Relaxed point defects in CsInH4 (Pnma)

Each is one defect in a periodic cell, named by the atoms that it adds and removes. Nearby atoms may have rearranged, and its site needn't be the most stable one. Unless it was free, the lattice is the bulk crystal's, which may come from another functional.

One In vacancy (Cs12H48In11, net moment 1 μB), relaxed in r2SCAN:
71
Lattice="0 -6.2138 8.1208 -10.1854 -18.6415 16.2416 10.1854 0 -16.2416" pbc="T T T"
H 9.334 -0.166 -14.743
In 9.533 -1.605 -13.711
H 8.274 -1.556 -12.473
H 7.517 -4.713 -8.645
H 8.207 -4.701 -8.326
H 6.13 -7.917 -7.125
In 4.432 -1.617 -6.56
In 4.464 -7.85 -6.541
H 4.18 -9.28 -5.507
H 4.235 -6.415 -5.514
H 4.217 -3.047 -5.525
Cs 6.884 -4.726 -5.355
H 6.085 -8.683 -3.373
H 5.914 -9.272 -2.921
Cs 3.164 -13.987 -2.762
Cs 3.11 -7.828 -2.755
H 5.81 -6.16 -2.565
H 3.965 -4.71 -0.871
H 3.222 -14.062 0.325
H 3.174 -7.839 0.322
Cs 1.815 -17.131 1.284
Cs 1.836 -10.952 1.307
Cs 1.781 -4.723 1.318
H -0.873 -15.474 1.506
H -0.896 -12.611 1.48
H -0.875 -9.28 1.531
H -0.893 -6.417 1.485
H -0.917 -3.027 1.497
In -0.658 -14.03 2.526
In -0.702 -7.832 2.547
H 0.988 -20.301 3.173
H 0.985 -13.997 3.164
H 0.9 -7.802 3.278
H -2.026 -7.807 3.722
H -1.918 -14.037 3.76
H 1.619 -17.149 4.309
H 1.819 -10.91 4.392
H -1.046 -4.692 4.835
H -1.097 -10.891 4.898
H -1.235 -17.13 5.115
In 0.455 -17.143 5.629
In 0.523 -10.911 5.593
H 0.728 -21.893 6.613
H 0.736 -18.579 6.643
H 0.714 -12.353 6.617
H 0.727 -9.487 6.64
H 0.717 -6.115 6.635
H 0.753 -15.717 6.651
Cs -1.951 -20.215 6.848
Cs -1.947 -14.055 6.832
Cs -1.947 -7.812 6.827
H -3.317 -17.16 7.81
H -3.203 -10.929 7.76
H -4.177 -14.024 8.936
H -4.096 -20.211 9.078
In -5.79 -14.045 9.648
H -6.015 -18.826 10.714
H -5.972 -15.481 10.679
H -5.975 -12.622 10.7
Cs -3.302 -10.955 10.823
Cs -3.313 -17.165 10.881
Cs -7.034 -20.238 13.5
H -4.359 -21.936 13.67
H -4.335 -18.557 13.653
H -4.364 -15.688 13.697
In -4.587 -23.363 14.705
In -4.528 -17.142 14.71
H -6.126 -17.178 15.448
H -7.095 -20.254 16.579
H -8.301 -23.35 20.661
In -9.632 -23.332 21.821
